Relaxed structures: P-3m1 CaMg2N2(0001) on R-3 CaSnF6(01-12)

6 cells of CaMg2N2(0001) on 2 of CaSnF6(01-12), with [1-100] along [01-1-1]; the film is strained by −2.1% and −3.5% in the plane and +2.1% along its normal. The learned potential PET-MAD placed the film on the substrate, for up to three pairs of terminations. DFT then relaxed up to 6 Å on each side of the interface, with the rest of the substrate held and the rest of the film rigid, and the same atoms of each slab alone.

The interface (28 Ca, 60 F, 36 Mg, 36 N and 10 Sn atoms), relaxed in r2SCAN+rVV10:
170
Lattice="0 5.8886 0 -10.3526 0 0 0 0 50.4" pbc="T T F"
F -6.839 5.85 6.532
F -1.663 5.85 6.532
F -8.59 3.859 7.65
F -3.414 3.859 7.65
F -9.321 0.696 7.713
F -4.145 0.696 7.713
Sn -7.704 5.557 8.22
Sn -2.528 5.557 8.22
Ca -10.288 2.577 8.337
Ca -5.112 2.577 8.337
F -6.169 4.454 8.842
F -0.992 4.454 8.842
F -6.913 1.381 8.876
F -1.737 1.381 8.876
F -8.467 5.275 10.031
F -3.291 5.275 10.031
F -9.539 2.3 10.388
F -4.363 2.3 10.388
F -5.976 0.304 11.57
F -0.799 0.304 11.57
F -6.762 3.021 11.578
F -1.585 3.021 11.578
Sn -5.176 2.008 12.163
Sn 0 2.008 12.163
Ca -7.764 4.952 12.163
Ca -2.588 4.952 12.163
F -8.758 0.998 12.753
F -3.581 0.998 12.753
F -9.552 3.715 12.758
F -4.375 3.715 12.758
F -5.97 1.703 13.948
F -0.794 1.703 13.948
F -6.971 4.588 14.241
F -1.794 4.588 14.241
F -8.566 2.576 15.431
F -3.389 2.576 15.431
F -9.36 5.292 15.436
F -4.183 5.292 15.436
Ca -5.176 1.338 16.026
Ca 0 1.338 16.026
Sn -7.764 4.283 16.026
Sn -2.588 4.283 16.026
F -6.963 0.101 16.621
F -1.787 0.101 16.621
F -6.169 3.274 16.615
F -0.993 3.274 16.615
F -8.558 3.978 17.811
F -3.382 3.978 17.811
F -9.559 0.974 18.103
F -4.382 0.974 18.103
F -6.771 1.678 19.299
F -1.595 1.678 19.299
F -5.978 4.851 19.293
F -0.801 4.851 19.293
Sn -5.176 0.669 19.888
Sn 0 0.669 19.888
Ca -7.764 3.614 19.888
Ca -2.588 3.614 19.888
F -4.38 2.394 20.408
F -8.786 5.518 20.429
F -3.566 5.564 20.406
F -9.56 2.368 20.475
F -6.125 0.452 21.571
F -0.816 0.341 21.665
F -2.289 3.352 22.251
F -7.434 3.673 22.251
F -8.505 0.728 22.884
F -4.174 5.179 23.014
F -4.892 2.429 23.074
F -10 3.36 23.146
Ca -6.481 5.383 23.503
Ca -0.012 5.478 23.611
Sn -3.489 3.518 23.801
Sn -8.327 2.517 23.994
F -2.001 4.573 24.778
F -8.497 4.902 24.903
F -10.224 1.339 24.972
F -2.936 2.03 24.981
F -4.952 4.117 25.109
F -6.337 0.856 25.163
Mg -10.198 1.632 26.895
Mg -6.675 1.602 26.907
Mg -3.265 1.655 26.945
Mg -8.438 4.643 26.873
Mg -1.605 4.59 26.921
Mg -5.008 4.606 27.003
N -10.19 3.637 27.646
N -1.555 0.663 27.741
N -6.738 3.621 27.731
N -8.448 0.693 27.772
N -4.961 0.674 27.827
N -3.278 3.62 27.779
Ca -1.546 2.637 29.246
Ca -8.451 2.651 29.205
Ca -10.176 5.585 29.227
Ca -5.001 2.632 29.269
Ca -6.734 5.589 29.271
Ca -3.264 5.583 29.279
N -10.18 1.645 30.947
N -6.725 1.639 30.965
N -3.27 1.638 30.972
N -8.452 4.587 30.953
N -5.001 4.58 30.975
N -1.546 4.583 30.96
Mg -8.457 0.679 31.484
Mg -4.999 0.67 31.499
Mg -1.543 0.671 31.497
Mg -10.172 3.616 31.491
Mg -6.732 3.612 31.495
Mg -3.271 3.612 31.5
Mg -10.176 1.636 33.252
Mg -6.725 1.636 33.252
Mg -3.274 1.636 33.252
Mg -8.451 4.581 33.252
Mg -5 4.581 33.252
Mg -1.549 4.581 33.252
N -8.451 0.666 33.828
N -5 0.666 33.828
N -1.549 0.666 33.828
N -10.176 3.61 33.828
N -6.725 3.61 33.828
N -3.274 3.61 33.828
Ca -8.45 2.624 35.465
Ca -5 2.624 35.465
Ca -1.549 2.624 35.465
Ca -10.176 5.568 35.465
Ca -6.725 5.568 35.465
Ca -3.274 5.568 35.465
N -10.176 1.637 37.104
N -6.726 1.637 37.104
N -3.275 1.637 37.104
N -8.451 4.581 37.104
N -5 4.581 37.104
N -1.549 4.581 37.104
Mg -8.451 0.667 37.679
Mg -5 0.667 37.679
Mg -1.549 0.667 37.679
Mg -10.176 3.611 37.679
Mg -6.726 3.611 37.679
Mg -3.275 3.611 37.679
Mg -10.175 1.631 39.417
Mg -6.724 1.631 39.417
Mg -3.273 1.631 39.417
Mg -8.45 4.575 39.417
Mg -4.999 4.575 39.417
Mg -1.548 4.575 39.417
N -8.45 0.66 39.974
N -4.999 0.66 39.974
N -1.548 0.66 39.974
N -10.175 3.604 39.974
N -6.724 3.604 39.974
N -3.273 3.604 39.974
Ca -8.443 2.613 41.627
Ca -4.992 2.613 41.627
Ca -1.541 2.613 41.627
Ca -10.168 5.557 41.627
Ca -6.717 5.557 41.627
Ca -3.266 5.557 41.627
N -10.175 1.618 43.24
N -6.724 1.618 43.24
N -3.273 1.618 43.24
N -8.449 4.563 43.24
N -4.998 4.563 43.24
N -1.547 4.563 43.24
Mg -8.45 0.645 43.863
Mg -4.999 0.645 43.863
Mg -1.548 0.645 43.863
Mg -10.175 3.59 43.863
Mg -6.724 3.59 43.863
Mg -3.273 3.59 43.863

The strained slab of P-3m1 CaMg2N2(0001) alone (18 Ca, 36 Mg and 36 N atoms), relaxed in r2SCAN+rVV10:
90
Lattice="0 5.8886 0 -10.3526 0 0 0 0 30.24" pbc="T T F"
Mg -10.186 1.694 6.728
Mg -6.734 1.694 6.728
Mg -3.284 1.694 6.728
Mg -8.46 4.638 6.728
Mg -5.009 4.638 6.728
Mg -1.558 4.638 6.728
N -8.46 0.72 7.357
N -5.009 0.719 7.357
N -1.558 0.719 7.357
N -10.185 3.664 7.357
N -6.735 3.664 7.357
N -3.284 3.664 7.357
Ca -8.46 2.673 8.959
Ca -5.01 2.673 8.96
Ca -1.559 2.673 8.96
Ca -10.185 5.617 8.959
Ca -6.734 5.617 8.96
Ca -3.284 5.617 8.959
N -10.186 1.678 10.59
N -6.735 1.678 10.59
N -3.284 1.678 10.59
N -8.461 4.622 10.59
N -5.01 4.622 10.59
N -1.559 4.622 10.59
Mg -8.461 0.707 11.166
Mg -5.01 0.707 11.166
Mg -1.559 0.707 11.166
Mg -10.186 3.651 11.166
Mg -6.735 3.651 11.166
Mg -3.284 3.651 11.166
Mg -10.186 1.673 12.905
Mg -6.735 1.673 12.905
Mg -3.284 1.673 12.905
Mg -8.461 4.618 12.905
Mg -5.01 4.618 12.905
Mg -1.559 4.618 12.905
N -8.461 0.703 13.48
N -5.01 0.703 13.48
N -1.559 0.703 13.48
N -10.186 3.647 13.48
N -6.735 3.647 13.48
N -3.284 3.647 13.48
Ca -8.461 2.661 15.118
Ca -5.01 2.661 15.118
Ca -1.559 2.661 15.118
Ca -10.186 5.605 15.118
Ca -6.735 5.605 15.118
Ca -3.284 5.605 15.118
N -10.187 1.674 16.757
N -6.736 1.674 16.757
N -3.285 1.674 16.757
N -8.461 4.618 16.757
N -5.01 4.618 16.757
N -1.559 4.618 16.757
Mg -8.461 0.704 17.332
Mg -5.01 0.704 17.332
Mg -1.559 0.704 17.332
Mg -10.187 3.648 17.332
Mg -6.736 3.648 17.332
Mg -3.285 3.648 17.332
Mg -10.185 1.668 19.07
Mg -6.734 1.668 19.07
Mg -3.284 1.668 19.07
Mg -8.46 4.612 19.07
Mg -5.009 4.612 19.07
Mg -1.558 4.612 19.07
N -8.46 0.697 19.628
N -5.009 0.697 19.628
N -1.558 0.697 19.628
N -10.185 3.641 19.628
N -6.734 3.641 19.628
N -3.283 3.641 19.628
Ca -8.453 2.65 21.28
Ca -5.002 2.65 21.28
Ca -1.551 2.65 21.28
Ca -10.178 5.594 21.28
Ca -6.728 5.594 21.28
Ca -3.277 5.594 21.28
N -10.185 1.655 22.893
N -6.734 1.655 22.893
N -3.283 1.655 22.893
N -8.459 4.6 22.893
N -5.008 4.6 22.893
N -1.558 4.6 22.893
Mg -8.46 0.682 23.516
Mg -5.009 0.682 23.516
Mg -1.558 0.682 23.516
Mg -10.185 3.627 23.516
Mg -6.734 3.627 23.516
Mg -3.284 3.627 23.516
